Relaxed surfaces of RbRa4B3N6 (Im-3m)

Miller indices refer to the conventional cell with roughly a = 8.3 Å. A slab's termination, or an adsorbate's site, needn't be the most stable one. Unless it was free, the lattice is the bulk crystal's, which may come from another functional.

A (100) slab (9 B, 18 N, 12 Ra and 3 Rb atoms), relaxed in r2SCAN with the first 18 atoms held:
42
Lattice="8.3026 0 0 0 8.3026 0 0 0 28.3739" pbc="T T F"
Ra 2.076 2.076 12.111
Ra 6.227 2.076 12.111
Ra 2.076 6.227 12.111
Ra 6.227 6.227 12.111
N 0 0 12.84
B 0 0 14.187
B 4.151 0 14.187
N 4.151 1.347 14.187
B 0 4.151 14.187
N 1.347 4.151 14.187
Rb 4.151 4.151 14.187
N 6.956 4.151 14.187
N 4.151 6.956 14.187
N 0 0 15.534
Ra 2.076 2.076 16.263
Ra 6.227 2.076 16.263
Ra 2.076 6.227 16.263
Ra 6.227 6.227 16.263
Ra 5.931 2.372 8.263
Ra 2.372 5.931 8.263
N 4.151 4.151 8.764
Rb 0 0 9.745
B 4.151 0 9.989
N 5.437 0.401 10.009
N 7.902 2.866 10.009
B 0 4.151 9.989
N 0.401 5.437 10.009
N 2.866 7.902 10.009
B 4.151 4.151 10.109
N 4.151 4.151 11.445
N 4.151 4.151 16.929
B 4.151 4.151 18.265
B 4.151 0 18.385
N 2.866 0.401 18.365
N 0.401 2.866 18.365
B 0 4.151 18.385
N 7.902 5.437 18.365
N 5.437 7.902 18.365
Rb 0 0 18.629
N 4.151 4.151 19.61
Ra 2.372 2.372 20.111
Ra 5.931 5.931 20.111

A (100) slab (9 B, 18 N, 12 Ra and 3 Rb atoms), relaxed in r2SCAN with the first 14 atoms held:
42
Lattice="8.3026 0 0 0 8.3026 0 0 0 29.7207" pbc="T T F"
N 4.151 4.151 13.458
Ra 2.076 2.076 14.187
Ra 6.227 2.076 14.187
Ra 2.076 6.227 14.187
Ra 6.227 6.227 14.187
N 0 0 14.916
B 0 0 16.263
B 4.151 0 16.263
N 4.151 1.347 16.263
B 0 4.151 16.263
N 1.347 4.151 16.263
Rb 4.151 4.151 16.263
N 6.956 4.151 16.263
N 4.151 6.956 16.263
Rb 4.151 4.151 7.071
B 4.151 0 8.386
B 0 4.151 8.386
N 4.151 1.34 8.461
N 1.34 4.151 8.461
N 6.962 4.151 8.461
N 4.151 6.962 8.461
Ra 2.201 2.201 10.004
Ra 6.101 2.201 10.004
Ra 2.201 6.101 10.004
Ra 6.101 6.101 10.004
N 4.151 4.151 10.764
Rb 0 0 12.016
B 4.151 4.151 12.116
B 4.151 0 12.327
B 0 4.151 12.327
N 2.803 0 12.353
N 5.5 0 12.353
N 0 2.803 12.353
N 0 5.5 12.353
N 0 0 17.633
Ra 2.148 2.148 18.251
Ra 6.154 2.148 18.251
Ra 2.148 6.154 18.251
Ra 6.154 6.154 18.251
N 4.151 4.151 18.685
B 4.151 4.151 20.08
N 4.151 4.151 21.379

A (211) slab (12 B, 24 N, 16 Ra and 4 Rb atoms), relaxed in r2SCAN with the first 24 atoms held:
56
Lattice="7.1903 0 0 0 11.7417 0 0 0 30.5777" pbc="T T F"
N 6.413 1.983 12.449
N 6.413 9.759 12.449
N 4.016 5.871 12.494
Ra 1.198 0 13.594
Rb 4.794 0 13.594
Ra 1.198 5.871 13.594
B 4.794 5.871 13.594
N 3.174 1.983 14.739
N 5.571 5.871 14.694
N 3.174 9.759 14.739
B 2.397 2.935 15.289
Ra 5.992 2.935 15.289
B 2.397 8.806 15.289
Ra 5.992 8.806 15.289
N 1.619 3.888 15.839
N 1.619 7.854 15.839
N 6.413 0 15.884
B 0 0 16.984
Ra 3.595 0 16.984
Rb 0 5.871 16.984
Ra 3.595 5.871 16.984
N 0.778 0 18.083
N 5.571 3.888 18.129
N 5.571 7.854 18.129
Ra 1.538 9.21 8.055
N 6.165 8.884 8.663
B 4.906 8.471 8.836
N 3.717 7.957 9.217
N 1.434 11.344 9.426
Rb 2.33 5.698 9.927
Ra 6.031 11.376 10.149
B 2.324 11.675 10.362
Ra 6.014 6.255 10.508
N 3.182 0.176 11.375
N 0.609 4.096 11.476
N 0.786 7.75 11.573
B 7.102 3.029 11.931
Ra 3.362 8.871 11.868
B 0.014 8.772 11.993
Ra 3.486 2.853 12.09
Ra 1.307 8.724 18.487
B 4.78 2.902 18.585
B 4.882 8.9 18.647
Ra 1.432 3 18.709
N 4.008 1.879 19.004
N 4.185 9.967 19.102
N 1.611 6.047 19.203
Ra 5.969 0.384 20.07
B 2.469 5.804 20.216
Ra 5.953 5.505 20.429
Rb 2.463 11.569 20.65
N 3.36 5.473 21.152
N 1.076 2.086 21.361
B 7.078 2.601 21.742
N 5.819 3.013 21.915
Ra 3.255 3.339 22.522

A (110) slab (6 B, 12 N, 8 Ra and 2 Rb atoms), relaxed in r2SCAN with the first 12 atoms held:
28
Lattice="7.1903 0 0 -2.3968 6.7791 0 0 0 25.6785" pbc="T T F"
B 0 0 11.848
Ra 3.595 0 11.848
N 0.778 1.1 11.848
Ra -1.198 3.39 11.848
Rb 2.397 3.39 11.848
N 4.016 5.679 11.848
N 4.016 2.245 13.831
N 0.778 4.534 13.831
Ra 1.198 1.695 14.783
B 4.794 1.695 14.783
B 0 5.084 14.783
Ra 3.595 5.084 14.783
N 5.816 0.972 8.56
N -1.022 5.807 8.56
Ra 1.177 1.665 8.83
Ra 3.616 5.114 8.83
B 4.881 1.633 9.231
B -0.088 5.146 9.231
N 3.983 2.268 10.01
N 0.811 4.511 10.01
N 5.526 1.177 15.82
N -0.732 5.602 15.82
Ra 3.595 0 17.39
Ra -1.198 3.39 17.39
N 1.615 2.283 17.522
N 3.179 4.496 17.522
B 2.397 3.39 17.571
Rb 0 0 18.326

A (321) slab (15 B, 30 N, 20 Ra and 5 Rb atoms), relaxed in r2SCAN with the first 28 atoms held:
70
Lattice="7.1903 0 0 -2.3968 17.9357 0 0 0 28.4546" pbc="T T F"
N 3.174 10.682 12.339
N 4.016 4.692 12.398
B 0 7.687 12.368
Ra 3.595 7.687 12.368
Ra -1.198 16.655 12.368
Rb 2.397 16.655 12.368
N -0.778 8.518 13.088
N 0.778 14.491 13.118
Ra 1.198 4.484 13.478
B 4.794 4.484 13.478
B 0 13.452 13.478
Ra 3.595 13.452 13.478
N -0.778 12.413 13.838
N 3.174 0.45 13.867
B 2.397 1.281 14.587
Ra 5.992 1.281 14.587
N 5.571 4.276 14.558
Ra 1.198 10.249 14.587
Rb 4.794 10.249 14.587
N 4.016 16.222 14.617
N 1.619 2.112 15.307
N 3.174 8.085 15.337
B 2.397 7.046 15.697
Ra 5.992 7.046 15.697
Ra 1.198 16.014 15.697
B 4.794 16.014 15.697
N 1.619 6.007 16.057
N 3.174 11.98 16.086
N 1.402 0.725 8.812
Ra 3.672 17.87 8.952
B -0.175 17.836 9.45
Rb 2.264 5.033 9.821
Ra 1.031 14.295 10.058
N 3.632 15.553 10.075
N 0.657 17.211 10.327
B 4.564 14.671 10.456
Ra 6.021 5.231 10.587
N 1.356 11.661 10.616
N -1.691 13.909 11.03
N 0.491 3.393 11.07
B -0.283 2.293 11.265
Ra -1.223 11.263 11.261
Ra 3.239 1.801 11.355
B 2.269 11.133 11.426
N 6.085 1.276 11.524
N 0.73 6.741 11.695
Ra -1.04 12.772 16.707
B 2.363 12.846 16.708
Ra 3.821 3.984 16.765
N -0.71 9.81 16.812
N -1.655 15.837 16.825
Rb 0.106 3.803 17.17
N 5.603 1.425 17.34
N 1.572 13.769 17.311
Ra 1.206 0.462 17.563
B 4.75 0.481 17.801
B 0.154 9.731 17.827
N 5.586 5.678 18.054
Ra 3.823 9.888 18.23
N 1.493 17.436 18.173
B 4.66 6.472 18.651
Ra 3.437 15.006 18.712
N 1.039 9.607 18.835
Ra 1.114 6.95 18.905
N 3.7 7.268 19.122
Rb -0.009 15.307 19.367
N -1.404 12.908 19.553
B 4.543 12.655 20.005
N 3.228 12.573 20.236
Ra 0.806 11.614 20.509
